Relaxed crystal structures

LuTaO4 (P2/c), relaxed in HSEsol:
{"group": "P2/c", "cell": {"a": 5.031, "b": 5.36, "c": 5.202, "beta": 96.27}, "sites": [["Lu", "2e", 0, 0.2321, 0.25], ["Ta", "2f", 0.5, 0.6971, 0.25], ["O", "4g", 0.2481, 0.0804, 0.5954], ["O", "4g", 0.2665, 0.4362, -0.0039]]}

LuMoO4 (P-1), relaxed in HSE06:
{"group": "P-1", "cell": {"a": 5.273, "b": 6.195, "c": 5.038, "alpha": 91.02, "beta": 96.1, "gamma": 73.83}, "sites": [["Lu", "2i", 0.0445, 0.2342, 0.1588], ["Mo", "2i", 0.4932, 0.63, 0.2988], ["O", "2i", 0.7254, 0.3184, 0.4153], ["O", "2i", 0.2833, 0.4546, 0.0476], ["O", "2i", 0.7343, 0.7565, 0.4276], ["O", "2i", 0.2393, 0.8847, 0.1166]]}

LuMoO4 (P2/c), relaxed in HSE06:
{"group": "P2/c", "cell": {"a": 5.033, "b": 5.366, "c": 5.216, "beta": 95.82}, "sites": [["Lu", "2e", 0, 0.24, 0.25], ["Mo", "2f", 0.5, 0.7006, 0.25], ["O", "4g", 0.2456, 0.0866, 0.6011], ["O", "4g", 0.2623, 0.4362, -0.0218]]}
